Relaxed structures: Pnma SrTa2O6(001) on F-43m InAs(110)

1 cell of SrTa2O6(001) on 3 of InAs(110), with [010] along [1-1-2]; the film is strained by −2.2% and −4.2% in the plane and +3.1% along its normal. The learned potential PET-MAD placed the film on the substrate, for up to three pairs of terminations. DFT then relaxed up to 6 Å on each side of the interface, with the rest of the substrate held and the rest of the film rigid, and the same atoms of each slab alone.

The interface (33 As, 33 In, 84 O, 14 Sr and 28 Ta atoms), relaxed in r2SCAN+rVV10:
192
Lattice="4.3047 6.0877 0 -8.6093 6.0877 0 0 0 57.6" pbc="T T F"
As -2.147 1.722 7.15
As -6.452 7.81 7.15
As -2.147 7.81 7.15
In 0.003 0.433 7.882
In -4.302 6.521 7.882
In 0.003 6.521 7.882
In -2.143 3.034 9.461
In -6.447 9.122 9.461
In -2.143 9.122 9.461
As -4.296 4.554 9.584
As 0.009 4.554 9.584
As -4.296 10.642 9.584
In 0.003 0.021 11.736
As -2.148 1.553 11.677
In -4.301 6.109 11.736
In 0.003 6.109 11.736
As -6.453 7.641 11.677
As -2.148 7.641 11.677
In -2.152 3.044 13.853
In 2.152 3.044 13.853
As -4.305 4.566 13.853
As 0 4.566 13.853
In -2.152 9.132 13.853
As -4.305 10.653 13.853
In 0 0 16.005
As -2.152 1.522 16.005
In -4.305 6.088 16.005
In 0 6.088 16.005
As -6.457 7.61 16.005
As -2.152 7.61 16.005
In -2.152 3.044 18.157
In 2.152 3.044 18.157
As -4.305 4.566 18.157
As 0 4.566 18.157
In -2.152 9.132 18.157
As -4.305 10.653 18.157
In 0 0 20.31
As -2.152 1.522 20.31
In -4.305 6.088 20.31
In 0 6.088 20.31
As -6.457 7.61 20.31
As -2.152 7.61 20.31
In -2.152 3.044 22.462
In 2.152 3.044 22.462
As -4.305 4.566 22.462
As 0 4.566 22.462
In -2.152 9.132 22.462
As -4.305 10.653 22.462
In -4.346 6.153 24.537
As 2.162 7.543 24.527
In -8.58 6.069 24.622
In -0.019 6.06 24.648
As -2.162 7.633 24.653
As -6.487 7.679 24.66
As -4.276 4.418 26.547
In -2.103 2.936 26.658
In 2.133 3.129 26.844
In -2.243 9.177 26.821
As -4.352 10.73 26.84
As -0.056 4.589 26.854
In -4.198 6.353 28.202
In -0.061 6.468 28.74
In -0.131 0.352 28.811
As -6.346 7.542 28.854
As -2.26 1.85 28.968
As -2.279 7.836 29.125
O 0.3 2.331 30.787
O 2.407 5.076 30.756
O -7.884 5.646 30.819
O -0.114 6.566 31.21
O -2.01 4.177 31.43
Ta -6.874 7.251 31.64
Sr -4.226 3.058 31.69
O -5.538 8.656 31.74
Ta -4.632 10.357 31.773
O -2.088 1.548 32.113
Ta 1.369 5.904 32.114
Ta -0.801 3.005 32.16
Sr -2.43 6.415 32.21
O -5.74 6.041 32.6
O -3.128 9.66 32.679
O 0.529 4.298 32.777
O 0.715 1.562 33.155
O 3.2 5.062 33.229
O -3.735 4.615 33.596
O -1.168 8.158 33.586
O -3.868 7.41 33.938
O 1.125 6.469 34.12
O -1.354 3.002 34.155
Ta -5.051 5.953 34.508
O -1.441 5.681 34.583
Ta -2.876 8.974 34.561
Sr 1.824 3.363 34.668
Sr -0.826 0.71 35.041
O -6.232 4.51 35.001
Ta -2.538 4.16 35.075
Ta -0.332 7.194 35.066
O -6.069 7.163 35.592
O -4.374 9.542 35.601
O -3.683 2.699 35.668
O -3.876 5.464 36.009
O -2.018 8.043 36.024
O 0.465 2.41 36.486
O 2.281 4.985 36.488
O -8.005 5.763 36.845
O -1.752 4.119 36.921
O -0.071 6.506 36.927
O -1.863 1.417 37.511
Sr -5.14 3.738 37.483
Ta -6.839 7.19 37.466
Ta -4.661 10.268 37.465
Sr -2.404 6.363 37.931
O -5.678 8.683 37.914
Ta -0.706 2.913 37.956
Ta 1.421 5.921 37.958
O -5.788 5.982 38.497
O -3.166 9.678 38.49
O 0.466 4.335 38.58
O 0.601 1.603 38.935
O 3.092 5.115 38.935
O -3.703 4.646 39.378
O -1.212 8.158 39.379
O -3.84 7.381 39.735
O -1.486 2.938 39.814
O 1.139 6.635 39.823
Sr 1.903 3.32 40.38
O -1.375 5.638 40.402
Ta -5.011 5.957 40.356
Ta -2.883 8.966 40.354
Sr -0.834 0.697 40.827
Ta -2.537 4.141 40.848
O -6.167 4.461 40.803
Ta -0.357 7.22 40.848
O -6.056 7.163 41.393
O -4.375 9.552 41.386
O -3.701 2.717 41.472
O -3.84 5.453 41.825
O -2.025 8.029 41.824
O 0.465 2.41 42.272
O 2.281 4.985 42.273
O -8.005 5.763 42.63
O -1.752 4.119 42.706
O -0.071 6.506 42.712
Ta -4.661 10.268 43.249
O -1.863 1.417 43.296
Sr -5.14 3.738 43.268
Ta -6.839 7.19 43.251
Ta -0.706 2.913 43.741
Ta 1.421 5.921 43.743
Sr -2.404 6.363 43.716
O -5.678 8.683 43.699
O -5.788 5.982 44.282
O -3.166 9.678 44.275
O 0.466 4.335 44.364
O 0.601 1.603 44.72
O 3.092 5.115 44.72
O -3.65 4.66 45.188
O -1.208 8.108 45.188
O -3.883 7.411 45.506
O -1.489 2.926 45.606
O 1.149 6.648 45.61
Ta -5.041 5.981 46.13
Ta -2.92 8.979 46.126
Sr 1.87 3.345 46.291
O -1.289 5.577 46.339
Sr -0.588 0.517 46.536
O -6.114 4.423 46.555
Ta -2.51 4.121 46.681
Ta -0.322 7.213 46.682
O -6.231 7.079 47.109
O -4.35 9.736 47.107
O -3.724 2.733 47.294
O -3.869 5.496 47.577
O -2.072 8.037 47.576
O 0.144 2.402 47.984
O 2.186 5.285 47.985
O -7.89 5.681 48.592
O -1.941 4.115 48.655
O -0.127 6.678 48.655
Sr -5.289 3.84 48.898
O -5.899 8.838 48.959
Ta -6.729 7.14 49.167
Ta -4.575 10.187 49.165
Sr -2.808 6.652 49.354
Ta -0.667 2.9 49.54
Ta 1.444 5.884 49.539
O -2.098 1.584 49.917
O -5.343 6.171 49.886
O -3.2 9.203 49.885
O 0.23 4.505 50.245
O 0.651 1.717 50.456
O 2.997 5.034 50.456

The strained slab of Pnma SrTa2O6(001) alone (84 O, 14 Sr and 28 Ta atoms), relaxed in r2SCAN+rVV10:
126
Lattice="4.3047 6.0877 0 -8.6093 6.0877 0 0 0 33.6" pbc="T T F"
O 0.409 2.303 6.937
O 2.367 5.071 6.938
O -7.773 5.6 7.138
O -2.188 3.932 7.529
O -0.035 6.977 7.53
O -5.441 8.517 7.474
Ta -6.884 7.21 7.841
Ta -4.69 10.313 7.841
Sr -4.756 3.465 8.036
Ta -0.809 2.961 8.249
Ta 1.341 6 8.25
O -1.639 1.262 8.445
Sr -2.254 6.262 8.505
O 0.357 4.416 8.825
O -5.633 5.997 8.761
O -3.13 9.535 8.76
O 0.913 1.629 9.397
O 3.171 4.822 9.397
O -3.689 4.612 9.819
O -1.176 8.165 9.821
O -3.819 7.369 10.106
O -1.316 3.024 10.298
O 1.111 6.457 10.3
Ta -5.04 5.984 10.718
Ta -2.92 8.981 10.717
O -1.427 5.678 10.824
Sr 1.657 3.498 10.876
Sr -0.793 0.663 11.123
O -6.262 4.53 11.084
Ta -2.509 4.128 11.275
Ta -0.328 7.212 11.279
O -6.056 7.182 11.794
O -4.391 9.542 11.79
O -3.657 2.689 11.886
O -3.889 5.443 12.205
O -2.028 8.076 12.205
O 0.46 2.415 12.684
O 2.276 4.989 12.685
O -8.01 5.768 13.042
O -1.757 4.124 13.119
O -0.076 6.51 13.125
O -1.868 1.421 13.709
Sr -5.145 3.742 13.681
Ta -6.844 7.195 13.663
Ta -4.665 10.272 13.662
Sr -2.409 6.367 14.129
O -5.683 8.687 14.111
Ta -0.711 2.918 14.154
Ta 1.416 5.925 14.156
O -5.792 5.987 14.694
O -3.171 9.683 14.688
O 0.461 4.34 14.777
O 0.597 1.607 15.133
O 3.087 5.119 15.133
O -3.708 4.651 15.576
O -1.217 8.163 15.576
O -3.845 7.386 15.932
O -1.491 2.942 16.012
O 1.134 6.64 16.02
Sr 1.898 3.325 16.577
O -1.379 5.642 16.599
Ta -5.016 5.962 16.553
Ta -2.888 8.97 16.552
Sr -0.839 0.701 17.025
Ta -2.542 4.146 17.045
O -6.172 4.465 17
Ta -0.361 7.224 17.046
O -6.061 7.168 17.591
O -4.38 9.556 17.584
O -3.706 2.722 17.669
O -3.844 5.457 18.022
O -2.029 8.033 18.021
O 0.46 2.415 18.469
O 2.276 4.989 18.47
O -8.01 5.768 18.827
O -1.757 4.124 18.904
O -0.076 6.51 18.91
Ta -6.844 7.195 19.448
Ta -4.665 10.272 19.447
O -1.868 1.421 19.494
Sr -5.145 3.742 19.466
Ta -0.711 2.918 19.939
Ta 1.416 5.925 19.941
Sr -2.409 6.367 19.914
O -5.683 8.687 19.896
O -5.792 5.987 20.479
O -3.171 9.683 20.473
O 0.461 4.34 20.562
O 0.597 1.607 20.918
O 3.087 5.119 20.918
O -3.654 4.664 21.386
O -1.213 8.113 21.386
O -3.888 7.415 21.704
O -1.493 2.931 21.803
O 1.144 6.652 21.807
Ta -5.046 5.986 22.327
Ta -2.924 8.983 22.324
Sr 1.865 3.35 22.489
O -1.293 5.582 22.536
Sr -0.593 0.521 22.733
O -6.119 4.427 22.752
Ta -2.514 4.126 22.879
Ta -0.327 7.218 22.879
O -6.236 7.083 23.307
O -4.355 9.741 23.305
O -3.729 2.738 23.491
O -3.873 5.5 23.775
O -2.076 8.041 23.773
O 0.139 2.407 24.181
O 2.181 5.29 24.182
O -7.895 5.685 24.79
O -1.945 4.119 24.853
O -0.132 6.683 24.852
Sr -5.293 3.845 25.095
O -5.904 8.842 25.157
Ta -6.734 7.145 25.364
Ta -4.58 10.191 25.362
Sr -2.813 6.657 25.551
Ta -0.672 2.905 25.737
Ta 1.44 5.889 25.737
O -2.103 1.589 26.115
O -5.348 6.176 26.084
O -3.204 9.208 26.082
O 0.225 4.51 26.442
O 0.646 1.722 26.654
O 2.993 5.039 26.653
